Relaxed point defects in HfScLi2N3 (R3m)

Each is one defect in a periodic cell, named by the atoms that it adds and removes. Nearby atoms may have rearranged, and its site needn't be the most stable one. Unless it was free, the lattice is the bulk crystal's, which may come from another functional.

One N vacancy (Hf16Li32N47Sc16), relaxed in r2SCAN:
111
Lattice="6.4575 -3.7282 -8.036 0 7.4564 -8.036 0 0 24.1079" pbc="T T T"
N 4.845 2.797 -11.07
Li 4.854 2.803 -8.973
N 4.844 -0.932 -8.035
N 3.233 1.867 -8.045
N 1.615 4.66 -8.035
Hf 4.838 0.932 -6.882
Hf 3.227 3.724 -6.882
N 4.841 -2.795 -5.624
N 3.227 0.001 -5.631
N 1.614 2.794 -5.631
N 4.846 2.798 -5.618
N 0 5.59 -5.624
Sc 4.837 -0.948 -4.125
Sc 3.232 1.866 -4.142
Sc 1.597 4.663 -4.125
N 3.228 -1.864 -3.029
N 1.617 0.934 -3.037
N 4.856 0.941 -3.045
N 0 3.728 -3.029
N 3.243 3.735 -3.045
Li 4.843 -2.796 -2.201
Li 3.232 0.009 -2.21
Li 1.624 2.794 -2.21
Li 4.787 2.764 -2.186
Li 0 5.592 -2.201
Li 3.222 -1.86 -0.938
Li 1.613 0.931 -0.935
Li 4.857 0.925 -0.933
Li 0 3.721 -0.938
Li 3.23 3.744 -0.933
N 4.842 -2.795 0
N 3.229 -0.001 0.001
N 1.614 2.797 0.001
N 4.845 2.797 -0.005
N 0 5.591 0
Hf 1.611 -0.93 1.175
Hf 4.846 -0.928 1.153
Hf 0 1.861 1.175
Hf 3.234 1.867 1.17
Hf 1.619 4.661 1.153
N 3.239 -1.87 2.426
N 1.616 0.933 2.412
N 4.845 0.933 2.404
N 0 3.74 2.426
N 3.23 3.729 2.404
Sc 4.745 -2.74 3.828
Sc 0 5.479 3.828
Sc 0 0 3.917
Sc 3.218 0.014 3.911
Sc 1.621 2.78 3.911
Sc 4.844 2.797 3.918
N 1.612 -0.931 5.002
N 4.845 -0.947 4.991
N 0 1.862 5.002
N 3.229 1.864 5.007
N 1.602 4.669 4.991
Li 3.227 -1.863 5.825
Li 1.615 0.932 5.835
Li 4.85 0.925 5.826
Li 0 3.726 5.825
Li 3.226 3.738 5.826
Li 1.603 -0.926 7.099
Li 4.83 -0.941 7.103
Li 0 1.851 7.099
Li 3.235 1.868 7.098
Li 1.6 4.653 7.103
N 3.224 -1.862 8.027
N 1.616 0.933 8.036
N 4.842 0.932 8.037
N 0 3.723 8.027
N 3.229 3.727 8.037
Hf 4.843 -2.796 9.222
Hf 0 0 9.239
Hf 3.231 -0.004 9.189
Hf 1.612 2.8 9.189
Hf 4.846 2.798 9.211
Hf 0 5.592 9.222
N 4.843 -0.934 10.44
N 1.613 4.661 10.44
N 1.611 -0.93 10.454
N 0 1.86 10.454
N 3.218 1.858 10.462
Sc 3.225 -1.862 11.93
Sc 4.861 0.935 11.947
Sc 1.712 0.989 11.864
Sc 0 3.724 11.93
Sc 3.24 3.742 11.947
N 4.84 -2.794 13.035
N 3.215 0.006 13.027
N 1.613 2.781 13.027
N 0 5.589 13.035
Li 1.67 -0.964 13.886
Li 4.834 -0.934 13.862
Li 0 1.929 13.886
Li 3.231 1.865 13.861
Li 1.608 4.653 13.862
Li 4.845 -2.797 15.137
Li 3.228 0.015 15.139
Li 1.627 2.788 15.139
Li 0 5.594 15.137
Li 0 0 15.225
N 1.613 -0.931 16.067
N 0 1.862 16.067
Hf 3.224 -1.861 17.242
Hf 0 3.723 17.242
Hf 1.615 0.932 17.257
N 0 0 18.481
Sc 1.614 -0.932 19.99
Sc 0 1.863 19.99
Li 0 0 21.901
N 0 0 24.104
